Relaxed crystal structures

Pr2Mo4O15 (P-1), relaxed in r2SCAN+rVV10:
{"group": "P-1", "cell": {"a": 7.267, "b": 7.503, "c": 11.917, "alpha": 88.52, "beta": 81.85, "gamma": 85.89}, "sites": [["Pr", "2i", 0.1807, 0.1012, 0.2231], ["Pr", "2i", 0.2789, 0.6066, 0.7789], ["Mo", "2i", 0.0729, 0.7568, 0.476], ["Mo", "2i", 0.2144, 0.5842, 0.127], ["Mo", "2i", 0.2695, 0.0855, 0.8727], ["Mo", "2i", 0.4093, 0.3279, 0.4667], ["O", "2i", 0.0638, 0.4117, 0.1822], ["O", "2i", 0.0908, 0.7441, 0.6219], ["O", "2i", 0.1342, 0.9595, 0.4083], ["O", "2i", 0.1474, 0.9181, 0.8131], ["O", "2i", 0.1515, 0.7891, 0.1947], ["O", "2i", 0.1683, 0.2737, 0.5448], ["O", "2i", 0.2045, 0.5754, 0.4118], ["O", "2i", 0.1929, 0.1095, 0.0176], ["O", "2i", 0.2029, 0.6189, 0.9826], ["O", "2i", 0.2406, 0.2943, 0.8048], ["O", "2i", 0.401, 0.2497, 0.3273], ["O", "2i", 0.4109, 0.5086, 0.5935], ["O", "2i", 0.4419, 0.505, 0.1434], ["O", "2i", 0.4537, 0.8307, 0.4768], ["O", "2i", 0.4958, -0.0049, 0.1465]]}

MoO2Cl2 (Cmc21), relaxed in r2SCAN+rVV10:
{"group": "Cmc2_1", "cell": {"a": 13.767, "b": 5.424, "c": 5.457}, "sites": [["Mo", "4a", 0, 0.2415, 0], ["O", "4a", 0, 0.4486, 0.2387], ["O", "4a", 0, 0.9624, 0.1523], ["Cl", "8b", 0.162, 0.2605, 0.9065]]}

MoO(PO4) (P4/n), relaxed in r2SCAN+rVV10:
{"group": "P4/n", "origin": 2, "cell": {"a": 6.18, "c": 4.165}, "sites": [["Mo", "2c", 0.25, 0.25, 0.1924], ["P", "2b", 0.25, 0.75, 0.5], ["O", "2c", 0.25, 0.25, 0.7883], ["O", "8g", 0.3122, 0.5573, 0.2878]]}

V2Mo2O11 (C2/m), relaxed in r2SCAN+rVV10:
{"group": "C2/m", "cell": {"a": 26.219, "b": 3.67, "c": 4.122, "beta": 90.03}, "sites": [["V", "4i", 0.2068, 0, 0.1053], ["Mo", "4i", 0.0707, 0, 0.9132], ["O", "2a", 0, 0, 0], ["O", "4i", 0.0702, 0, 0.5016], ["O", "4i", 0.1416, 0, 0.9979], ["O", "4i", 0.2056, 0, 0.4884], ["O", "4i", 0.2798, 0, 0.9907], ["O", "4i", 0.4288, 0, 0.9952]]}

V2Mo2O11 (P-1), relaxed in r2SCAN+rVV10:
{"group": "P-1", "cell": {"a": 13.151, "b": 3.724, "c": 4.083, "alpha": 90.64, "beta": 89.87, "gamma": 98.34}, "sites": [["V", "2i", 0.4141, 0.2011, 0.103], ["Mo", "2i", 0.1411, 0.1363, 0.9137], ["O", "1a", 0, 0, 0], ["O", "2i", 0.14, 0.1137, 0.4964], ["O", "2i", 0.2826, 0.1462, 0.9975], ["O", "2i", 0.4117, 0.2047, 0.49], ["O", "2i", 0.56, 0.2808, 0.9886], ["O", "2i", 0.8575, 0.3988, 1.0002]]}

NaMo2O4 (P-1), relaxed in r2SCAN+rVV10:
{"group": "P-1", "cell": {"a": 5.694, "b": 5.034, "c": 6.205, "alpha": 100.65, "beta": 105.3, "gamma": 87.37}, "sites": [["Na", "2i", 0.748, 0.3249, 0.5027], ["Mo", "2i", 0.1131, 0.2142, 0.0016], ["Mo", "2i", 0.6627, 0.2321, -0.0114], ["O", "2i", 0.1699, 0.9792, 0.2483], ["O", "2i", 0.662, 0.967, 0.1936], ["O", "2i", 0.929, 0.4709, 0.2012], ["O", "2i", 0.4257, 0.4549, 0.1824]]}

NaMo3O6 (P21/m), relaxed in r2SCAN+rVV10:
{"group": "P2_1/m", "cell": {"a": 4.934, "b": 8.621, "c": 6.113, "beta": 106.65}, "sites": [["Na", "2e", 0.1935, 0.25, 0.4914], ["Mo", "2e", 0.7046, 0.25, 0.991], ["Mo", "4f", 0.2941, 0.0821, 0.0105], ["O", "2e", 0.0298, 0.25, 0.8283], ["O", "2e", 0.484, 0.25, 0.2359], ["O", "4f", 0.0262, 0.584, 0.8257], ["O", "4f", 0.4911, 0.5845, 0.2363]]}

KMo2O4 (P-1), relaxed in r2SCAN+rVV10:
{"group": "P-1", "cell": {"a": 5.762, "b": 4.936, "c": 6.766, "alpha": 97.47, "beta": 102.49, "gamma": 89.81}, "sites": [["K", "2i", 0.7538, 0.3602, 0.5053], ["Mo", "2i", 0.128, 0.2049, 0.9899], ["Mo", "2i", 0.6183, 0.2065, 0.9897], ["O", "2i", 0.1774, 0.949, 0.2114], ["O", "2i", 0.679, 0.9488, 0.2166], ["O", "2i", 0.913, 0.4386, 0.1556], ["O", "2i", 0.4169, 0.4438, 0.1638]]}

LiMo2O4 (P-1), relaxed in r2SCAN+rVV10:
{"group": "P-1", "cell": {"a": 5.725, "b": 4.907, "c": 5.511, "alpha": 105.43, "beta": 89.88, "gamma": 89.49}, "sites": [["Li", "2i", 0.6892, 0.7195, 0.4925], ["Mo", "2i", 0.1195, 0.2056, 0.9879], ["Mo", "2i", 0.6325, 0.204, 0.9891], ["O", "2i", 0.1234, -0.0025, 0.2665], ["O", "2i", 0.62, -0.0199, 0.2608], ["O", "2i", 0.87, 0.4779, 0.2031], ["O", "2i", 0.3748, 0.4665, 0.1979]]}

LiMo2O4 (P-1), relaxed in r2SCAN+rVV10:
{"group": "P-1", "cell": {"a": 5.718, "b": 4.908, "c": 6.771, "alpha": 62.16, "beta": 114.96, "gamma": 89.99}, "sites": [["Li", "2i", 0.3261, 0.2406, 0.4793], ["Mo", "2i", 0.1248, 0.2147, 0.9844], ["Mo", "2i", 0.6163, 0.2164, 0.993], ["O", "2i", 0.2609, 0.7342, 0.2624], ["O", "2i", 0.7539, 0.7418, 0.2702], ["O", "2i", 0.9751, 0.29, 0.1934], ["O", "2i", 0.4739, 0.2721, 0.2126]]}

NaMo2O4 (P21/m), relaxed in r2SCAN+rVV10:
{"group": "P2_1/m", "cell": {"a": 5.732, "b": 11.761, "c": 4.92, "beta": 89.72}, "sites": [["Na", "2e", 0.6269, 0.25, 0.2721], ["Na", "2e", 0.1222, 0.25, 0.5586], ["Mo", "4f", 0.1318, 0.9955, 0.2059], ["Mo", "4f", 0.6201, 0.9936, 0.2086], ["O", "4f", 0.1225, 0.1172, 0.9036], ["O", "4f", 0.6246, 0.1201, 0.9157], ["O", "4f", 0.8731, 0.088, 0.4124], ["O", "4f", 0.3753, 0.0939, 0.4142]]}

NaMo2O4 (P21/m), relaxed in PBEsol:
{"group": "P2_1/m", "cell": {"a": 5.714, "b": 11.958, "c": 4.914, "beta": 89.72}, "sites": [["Na", "2e", 0.6257, 0.25, 0.2608], ["Na", "2e", 0.1235, 0.25, 0.5685], ["Mo", "4f", 0.1316, 0.9955, 0.2072], ["Mo", "4f", 0.6202, 0.9937, 0.2101], ["O", "4f", 0.1226, 0.1148, 0.9039], ["O", "4f", 0.6244, 0.1176, 0.916], ["O", "4f", 0.8732, 0.0866, 0.4131], ["O", "4f", 0.3752, 0.0926, 0.4143]]}

NaMo2O4 (Pnma), relaxed in r2SCAN+rVV10:
{"group": "Pnma", "cell": {"a": 9.537, "b": 2.86, "c": 10.574}, "sites": [["Na", "4c", 0.7603, 0.25, 0.6896], ["Mo", "4c", 0.4297, 0.25, 0.0761], ["Mo", "4c", 0.4559, 0.25, 0.5909], ["O", "4c", 0.1978, 0.25, 0.1324], ["O", "4c", 0.1402, 0.25, 0.4533], ["O", "4c", 0.528, 0.25, 0.7894], ["O", "4c", 0.3936, 0.25, 0.4054]]}
